Relaxed surfaces of SbSc3Bi2O12 (P2/c)

Miller indices refer to the conventional cell with roughly a = 4.9 Å, b = 5.7 Å, c = 15.8 Å, beta = 91.7°. A slab's termination, or an adsorbate's site, needn't be the most stable one. Unless it was free, the lattice is the bulk crystal's, which may come from another functional.

A (110) slab (12 Bi, 72 O, 6 Sb and 18 Sc atoms), relaxed in r2SCAN+rVV10:
108
Lattice="7.5112 0 0 0.3131 15.7842 0 0 0 27.0906" pbc="T T F"
O 7.137 2.71 8.012
O 5.871 2.387 8.639
O 1.643 10.636 8.597
O 1.518 5.409 8.664
O 6.137 7.93 8.748
O 2.305 0.036 8.762
Bi 0.855 14.348 8.886
O 6.238 15.223 9.172
O 2.568 8.155 9.253
Bi 0.396 9.11 9.288
O 6.216 10.398 9.289
O 2.788 13.163 9.266
O 2.534 2.948 9.381
Sb 0.63 3.841 9.412
Sc 4.474 9.155 9.373
Sc 4.305 14.648 9.391
Sc 4.567 3.77 9.466
O 6.403 4.754 9.537
O 4.101 5.675 10.036
O 0.333 12.608 10.188
O 3.935 10.867 10.313
Sb 2.128 11.65 10.35
Sc 6.015 1.019 10.438
Bi 2.215 6.428 10.417
Sc 5.996 6.5 10.43
Bi 2.135 1.181 10.526
O 0.247 2.186 10.514
O 4.045 0.423 10.633
O 0.347 7.45 10.616
Sc 6.018 11.764 10.709
O 1.149 15.276 10.885
O 4.941 13.477 10.981
O 4.876 8.193 11.077
O 1.077 10.076 11.093
O 4.912 2.891 11.206
O 1.196 4.666 11.17
O 2.274 12.493 12.137
O 6.067 0.055 12.342
O 5.974 5.391 12.288
O 2.413 7.249 12.324
O 2.27 1.934 12.432
O 6.029 10.647 12.37
Sc 1.309 14.228 12.769
Sb 5.037 3.726 12.948
Sc 1.263 8.949 12.88
Bi 5.063 14.235 12.891
Sc 1.354 3.651 13.018
O 6.899 8.056 13.042
Bi 4.921 8.95 12.972
O 6.955 13.147 13.01
O 3.242 15.114 13.028
O 3.292 4.557 13.087
O 3.13 9.868 13.072
O 6.883 2.845 13.172
O 4.643 12.418 13.919
O 0.884 5.396 14.018
O 4.627 7.207 14.049
O 0.722 10.706 14.004
O 0.772 0.15 14.063
O 4.571 2.117 14.081
Bi 6.604 6.314 14.118
Sb 6.488 11.538 14.143
Sc 2.66 11.613 14.073
Bi 6.462 1.029 14.2
Sc 2.751 6.315 14.211
Sc 2.705 1.035 14.322
O 5.496 4.616 14.72
O 1.745 13.33 14.659
O 5.458 15.209 14.748
O 1.601 8.015 14.766
O 5.551 9.873 14.803
O 1.741 2.771 14.954
O 2.818 10.598 15.921
O 6.613 12.373 15.884
O 2.938 5.188 15.997
O 6.65 7.071 16.014
O 6.584 1.786 16.109
O 3.179 15.772 16.205
Sc 5.507 3.5 16.381
O 3.667 7.813 16.475
O 7.481 14.841 16.458
O 3.767 13.078 16.576
Bi 1.879 14.082 16.565
Sb 1.886 3.613 16.741
Bi 1.799 8.836 16.674
Sc 5.53 8.763 16.661
Sc 5.51 14.244 16.653
O 7.591 4.397 16.777
O 3.681 2.655 16.903
O 7.424 9.589 17.054
O 5.123 10.51 17.553
Sc 6.959 11.494 17.624
Sc 7.22 0.616 17.699
Sc 7.051 6.109 17.717
Sb 3.385 11.423 17.679
O 1.48 12.316 17.71
O 1.227 2.101 17.825
O 5.309 4.866 17.802
Bi 3.618 6.154 17.803
O 1.447 7.109 17.838
O 5.287 0.041 17.918
Bi 3.159 0.915 18.205
O 5.388 7.334 18.343
O 1.709 15.228 18.328
O 2.497 9.854 18.426
O 2.371 4.628 18.494
O 5.655 12.877 18.451
O 4.388 12.554 19.079

A (11-3) slab (16 Bi, 96 O, 8 Sb and 24 Sc atoms), relaxed in r2SCAN+rVV10:
144
Lattice="7.5112 0 0 -1.5919 19.0904 0 0 0 26.589" pbc="T T F"
O 4.769 5.852 7.563
O 1.946 12.322 7.603
O -1.112 18.544 7.567
O 6.442 2.015 7.75
O 3.408 8.438 7.743
O 0.505 14.722 7.839
O 5.07 15.838 7.837
O 0.54 9.475 7.853
O 3.594 3.233 8.04
O 6.299 12.172 8.388
O 3.25 18.462 8.4
Bi 0.663 1.338 8.529
Sc 4.584 1.57 8.47
O 1.941 5.738 8.533
O -0.409 6.996 8.549
Bi 5.138 7.713 8.495
Sc 1.604 7.884 8.494
Sc 6.142 14.3 8.486
O 2.626 0.651 8.641
Sb 2.121 14.056 8.629
Bi 0.623 11.236 8.788
O 3.992 13.462 8.754
Bi 5.079 17.562 8.844
Sb 3.707 4.915 8.92
Sc 4.397 11.415 8.999
Sc 1.363 17.677 8.987
Sc 0.019 5.042 9.078
O 0.9 3.204 9.431
O 5.435 9.584 9.377
O 2.407 15.853 9.391
O 5.621 4.328 9.645
O 2.599 10.558 9.611
O -0.429 16.91 9.732
O 7.181 0.279 10.015
O 4.167 6.651 10.014
O 1.188 13.062 10.024
O 4.681 1.673 10.525
O 6.147 14.468 10.543
O 1.543 8.006 10.554
O 3.232 4.183 10.76
O 0.188 10.538 10.782
O 4.886 11.656 10.947
O 4.717 16.82 10.853
O 1.883 18.013 10.92
O 0.421 5.374 11.038
Sc 1.383 3.504 11.473
Bi 5.17 3.544 11.523
Sc 5.865 9.829 11.46
Bi 2.114 9.897 11.515
Sb -0.93 16.246 11.517
Sc 2.8 16.227 11.474
O 1.771 1.455 11.555
O 6.347 7.796 11.608
O 3.204 14.222 11.625
O 3.948 9.053 11.835
O 6.985 2.688 11.908
O 0.83 15.48 11.902
Sc 7.357 0.619 12.026
Bi 3.584 0.654 12.013
Sb 0.587 7.06 12.027
Sc 4.358 7.05 12.04
Sc 1.269 13.434 12.044
Bi 5.032 13.419 11.995
O 2.274 11.653 12.52
O -0.772 17.915 12.492
O 5.256 5.283 12.566
O 2.432 6.417 12.666
O -0.573 12.674 12.68
O 3.906 19.044 12.776
O 4.081 2.481 13.017
O 1.051 8.794 13.003
O 5.624 15.247 12.988
O 1.525 3.773 13.572
O 5.901 10.098 13.601
O 2.964 16.551 13.586
O 0.109 6.301 13.813
O 4.588 12.671 13.909
O 1.582 18.929 13.923
O 0.35 0.972 14.023
O 4.786 7.431 14.097
O 1.741 13.692 14.069
Sc 2.745 11.911 14.545
Sc -0.344 18.295 14.549
Bi 2.022 5.601 14.576
Sc 5.76 5.636 14.563
Bi 6.493 11.927 14.594
Sb 3.428 18.286 14.562
O 6.133 3.567 14.681
O 3.184 9.866 14.687
O 0.066 16.292 14.754
O 3.835 4.8 15.034
O 0.81 11.124 14.964
O 5.179 17.549 14.981
Bi 0.436 2.711 15.066
Sc 4.223 2.751 15.116
Sc 1.215 9.118 15.115
Sb 4.944 9.1 15.072
Bi 1.901 15.449 15.074
Sc 5.661 15.516 15.129
O 5.185 0.881 15.551
O -0.871 13.689 15.642
O 2.131 7.333 15.669
O -0.703 8.525 15.736
O 2.374 2.072 15.829
O 3.826 14.807 15.807
O 5.379 10.878 16.046
O 2.472 17.34 16.035
O 0.925 4.582 16.064
O 5.936 5.976 16.574
O 2.827 12.283 16.565
O -0.153 18.695 16.574
O -0.014 1.927 16.944
O 4.443 8.435 16.857
O 1.416 14.787 16.978
O 4.706 3.051 17.157
O 1.607 9.492 17.198
O 6.09 15.762 17.212
Sc 5.588 1.213 17.511
Sc 2.652 7.668 17.602
Sc -0.383 13.93 17.59
Sb 1.9 1.34 17.669
Bi 6.446 7.783 17.745
O 0.022 11.884 17.835
Bi 3.392 14.109 17.801
O 2.98 5.604 17.948
Sb 1.893 11.29 17.96
O 4.423 18.35 18.04
O 3.665 0.517 18.056
Sc 1.022 4.685 18.119
Bi 4.943 4.917 18.06
Sc 5.384 11.046 18.103
Sc 2.41 17.461 18.095
Bi -1.124 17.632 18.094
O 0.764 6.883 18.189
O 5.227 13.173 18.201
O 2.012 3.022 18.549
O 3.509 10.623 18.75
O 3.475 15.87 18.736
O 6.675 4.24 18.839
O 6.455 9.507 18.752
O 0.607 16.908 18.846
O 0.837 0.403 19.026
O 5.126 6.801 19.022
O 2.069 13.023 18.986

A (010) slab (8 Bi, 48 O, 4 Sb and 12 Sc atoms), relaxed in r2SCAN+rVV10:
72
Lattice="4.8555 0 0 0.4844 15.7799 0 0 0 25.2217" pbc="T T F"
O 3.67 2.401 7.444
O 1.427 5.489 7.444
O 1.223 0.158 7.463
O 3.874 7.732 7.463
O 1.496 10.834 7.601
O 4.086 12.836 7.601
Sc 2.549 3.945 8.106
Sc 2.706 9.306 8.056
Sc 2.876 14.364 8.056
Bi 4.879 1.296 8.631
Bi 0.219 6.594 8.631
Sb 0.363 11.835 8.781
O 1.195 3 9.207
O 3.903 4.89 9.207
O 1.448 8.246 9.197
O 4.045 10.251 9.187
O 1.537 13.419 9.187
O 4.134 15.424 9.197
O 1.094 0.374 10.322
O 3.831 2.349 10.334
O 1.267 5.541 10.334
O 4.003 7.516 10.322
O 1.413 10.935 10.358
O 4.169 12.734 10.358
Sb 0.121 3.945 10.712
Bi 0.289 9.21 10.798
Bi 5.293 14.46 10.798
Sc 2.455 1.348 11.593
Sc 2.643 6.542 11.593
Sc 2.791 11.835 11.699
O 1.344 3.091 11.957
O 3.753 4.799 11.957
O 3.805 10.087 12.047
O 1.777 13.582 12.047
O 1.581 8.295 12.061
O 4.001 15.375 12.061
O 1.339 0.405 13.161
O 3.563 2.197 13.175
O 1.534 5.692 13.175
O 3.759 7.485 13.161
O 1.586 10.981 13.265
O 3.996 12.689 13.265
Sc 2.549 3.945 13.523
Sc 2.697 9.238 13.628
Sc 2.885 14.432 13.628
Bi 0.047 1.32 14.423
Bi 5.051 6.57 14.423
Sb 0.363 11.835 14.51
O 1.171 3.046 14.864
O 3.927 4.844 14.864
O 1.337 8.264 14.9
O 4.073 10.239 14.888
O 1.509 13.431 14.888
O 4.245 15.406 14.9
O 1.206 0.356 16.025
O 3.803 2.361 16.035
O 1.295 5.529 16.035
O 3.892 7.534 16.025
O 1.437 10.89 16.014
O 4.145 12.78 16.014
Sb 0.121 3.945 16.44
Bi 5.121 9.186 16.591
Bi 0.461 14.484 16.591
Sc 2.791 11.835 17.115
Sc 2.464 1.416 17.166
Sc 2.634 6.474 17.166
O 1.254 2.944 17.621
O 3.844 4.946 17.621
O 1.465 8.048 17.759
O 3.912 10.291 17.778
O 1.67 13.379 17.778
O 4.117 15.622 17.759

A (001) slab (4 Bi, 24 O, 2 Sb and 6 Sc atoms), relaxed in r2SCAN+rVV10:
36
Lattice="4.8555 0 0 0 5.7308 0 0 0 29.9524" pbc="T T F"
O 3.902 2.604 7.525
O 3.478 5.394 7.547
Sc 2.607 3.842 8.442
Bi 4.65 1.013 8.467
O 1.439 2.133 9.105
O 0.95 5.055 9.343
O 3.495 3.558 10.229
O 3.709 0.637 10.298
Sc 2.267 1.958 11.018
Sb 4.766 4.794 11.046
O 0.999 0.551 11.941
O 1.103 3.5 11.863
O 3.659 5.064 12.696
O 3.313 2.256 12.773
Sc 2.226 3.838 13.636
Bi 4.654 1.007 13.651
O 1.08 2.303 14.559
O 0.916 5.16 14.616
O 3.455 0.571 15.337
O 3.291 3.428 15.393
Sc 2.146 1.893 16.316
Bi 4.573 4.724 16.301
O 1.058 3.475 17.179
O 0.712 0.667 17.257
O 3.372 5.18 18.011
O 3.268 2.231 18.09
Sb 4.46 0.937 18.907
Sc 2.104 3.773 18.935
O 0.877 2.173 19.723
O 0.662 5.094 19.655
O 3.421 0.676 20.61
O 2.932 3.598 20.847
Sc 1.764 1.889 21.511
Bi 4.577 4.718 21.485
O 0.893 0.337 22.405
O 0.469 3.127 22.427

A (11-3) slab (24 Bi, 144 O, 12 Sb and 36 Sc atoms), relaxed in r2SCAN+rVV10 with the first 72 atoms held:
216
Lattice="7.5112 0 0 -1.5919 19.0904 0 0 0 32.7133" pbc="T T F"
O 1.537 3.766 13.586
O 5.914 10.102 13.621
O 2.967 16.574 13.574
O 0.098 6.271 13.81
O 4.578 12.656 13.916
O 1.577 18.948 13.943
O 0.341 0.977 14.041
O 4.782 7.427 14.108
O 1.731 13.697 14.059
Bi 2.03 5.614 14.58
Sc 5.747 5.621 14.57
Sc 2.729 11.927 14.586
Bi 6.495 11.957 14.611
Sc -0.35 18.302 14.552
Sb 3.439 18.318 14.576
O 6.136 3.561 14.67
O 3.196 9.884 14.7
O 0.064 16.305 14.724
O 0.811 11.125 14.927
O 3.843 4.779 14.981
Bi 1.891 15.473 15.04
O 5.191 17.546 14.951
Bi 0.437 2.726 15.071
Sc 4.232 2.719 15.081
Sc 1.226 9.129 15.099
Sb 4.948 9.113 15.075
Sc 5.658 15.503 15.065
O 5.196 0.913 15.543
O 2.126 7.363 15.611
O -0.855 13.734 15.592
O -0.701 8.482 15.709
O 3.809 14.774 15.735
O 2.37 2.069 15.842
O 2.472 17.328 16.03
O 0.931 4.574 16.065
O 5.42 10.856 16.077
O 5.909 5.851 16.649
O -0.172 18.659 16.637
O 2.776 12.187 16.683
O 4.47 8.356 16.872
O 0.03 1.943 17.005
O 1.439 14.741 16.979
O 4.714 3.062 17.103
O 6.103 15.781 17.121
O 1.643 9.512 17.17
Sb 1.892 1.312 17.638
Sc 5.614 1.296 17.615
Sc 2.608 7.706 17.632
Bi 6.403 7.699 17.642
Sc -0.41 14.012 17.648
O 2.997 5.646 17.732
Bi 3.357 14.042 17.673
O 0.057 11.969 17.762
O 4.437 18.39 17.786
O 3.644 0.541 18.014
O 0.704 6.864 18.043
O 5.184 13.21 17.989
Sc 1.093 4.804 18.143
Bi 4.81 4.811 18.133
Sb 1.809 11.198 18.137
Bi -1.247 17.558 18.102
Sc 2.519 17.588 18.128
Sc 5.598 11.214 18.161
O 2.058 2.998 18.605
O 6.499 9.448 18.673
O 3.517 15.819 18.654
O 3.671 10.567 18.771
O 0.67 16.859 18.797
O 6.742 4.154 18.904
O 0.926 0.323 19.092
O 5.303 6.659 19.127
O 2.281 12.941 19.139
O 4.769 5.858 7.562
O 1.945 12.314 7.605
O -1.11 18.546 7.566
O 6.445 2.014 7.75
O 3.414 8.445 7.753
O 0.505 14.716 7.836
O 5.072 15.837 7.833
O 0.539 9.471 7.857
O 3.596 3.236 8.035
O 6.298 12.166 8.39
O 3.25 18.463 8.395
Bi 0.664 1.34 8.533
Sc 4.584 1.571 8.469
O 1.944 5.74 8.533
Bi 5.144 7.714 8.502
Sc 1.608 7.884 8.504
Sc 6.138 14.293 8.485
O 2.627 0.65 8.643
O -0.405 6.994 8.554
Sb 2.122 14.052 8.625
Bi 0.621 11.231 8.793
O 3.993 13.456 8.751
Bi 5.079 17.562 8.837
Sb 3.708 4.916 8.917
Sc 4.397 11.406 8.998
Sc 1.366 17.676 8.981
Sc 0.025 5.039 9.078
O 0.906 3.202 9.437
O 5.442 9.582 9.389
O 2.409 15.85 9.386
O 5.623 4.327 9.638
O 2.598 10.555 9.619
O -0.425 16.911 9.725
O 7.183 0.277 10.017
O 4.17 6.649 10.019
O 1.19 13.061 10.023
O 4.68 1.67 10.521
O 6.142 14.465 10.538
O 1.539 8.007 10.56
O 3.236 4.183 10.757
O 0.192 10.546 10.793
O 4.721 16.824 10.846
O 4.881 11.647 10.946
O 1.882 18.007 10.917
O 0.42 5.369 11.036
Sc 1.39 3.508 11.485
Bi 5.174 3.545 11.516
Sc 5.87 9.83 11.479
Bi 2.116 9.899 11.526
Sb -0.926 16.247 11.507
Sc 2.805 16.226 11.471
O 1.769 1.454 11.562
O 6.345 7.797 11.615
O 3.202 14.218 11.627
O 6.987 2.688 11.909
O 3.951 9.054 11.851
O 0.83 15.476 11.902
Bi 3.582 0.648 12.011
Sc 7.356 0.621 12.025
Sc 4.357 7.048 12.045
Sb 0.583 7.052 12.033
Sc 1.263 13.422 12.037
Bi 5.027 13.406 11.992
O 2.283 11.654 12.543
O -0.765 17.917 12.493
O 5.267 5.283 12.566
O 2.428 6.409 12.655
O -0.584 12.673 12.672
O 3.902 19.052 12.772
O 4.076 2.483 12.997
O 1.05 8.789 13.005
O 5.615 15.25 12.964
O 5.79 1.636 19.709
O 2.764 7.942 19.717
O -0.367 14.266 19.749
O 1.346 10.464 19.941
O 5.832 16.842 20.041
O 4.412 4.016 20.058
O 1.572 5.142 20.148
O 6.013 11.599 20.22
O 2.965 17.861 20.171
Sc 2.483 3.377 20.668
Sb 6.257 3.373 20.681
Sc -0.516 9.804 20.689
Bi 3.258 9.777 20.703
Bi 0.221 16.109 20.721
Sc 3.985 16.093 20.676
O -0.147 7.737 20.804
O 4.418 14.04 20.811
O 2.889 1.371 20.862
O 0.495 2.628 21.098
O 2.046 15.298 21.086
Bi 4.723 0.526 21.187
Sc 0.97 0.595 21.234
Bi 1.666 6.88 21.198
Sc 5.45 6.917 21.228
O 5.071 8.971 21.152
Sc 2.443 13.289 21.243
Sb 6.174 13.268 21.207
O 6.42 5.056 21.677
O 3.366 11.508 21.796
O 0.367 17.869 21.767
O 0.527 12.691 21.867
O 5.056 18.969 21.92
O 3.604 6.242 21.957
O 5.3 2.418 22.153
O 2.16 8.755 22.192
O -0.894 15.05 22.175
O 2.67 3.776 22.695
O -0.343 10.148 22.696
O 4.058 16.455 22.691
O 5.673 12.605 22.988
O 1.217 6.098 23.076
O 2.65 18.96 23.095
O 1.398 0.843 23.324
O 5.933 7.223 23.277
O 2.839 13.665 23.328
Sc 6.815 5.386 23.635
Sc 3.882 11.839 23.732
Sc 0.851 18.11 23.715
Sb 3.132 5.509 23.796
Bi 0.169 11.953 23.876
Bi 4.627 18.284 23.92
O 1.255 16.059 23.963
O 4.213 9.775 24.071
Sb 3.126 15.463 24.089
Sc 5.232 2.54 24.209
Bi 1.696 2.711 24.211
O -0.266 3.431 24.159
O 4.896 4.685 24.181
Sc 2.256 8.854 24.245
Bi 6.176 9.085 24.18
Sc -0.89 15.222 24.228
O 1.998 11.052 24.318
O -1.05 17.349 24.323
O 3.244 7.189 24.678
O 6.301 0.953 24.856
O 0.176 13.678 24.881
O 4.743 14.799 24.878
O 3.426 1.98 24.96
O 0.395 8.411 24.964
O 6.358 10.969 25.147
O 3.303 17.201 25.108
O 2.071 4.567 25.151
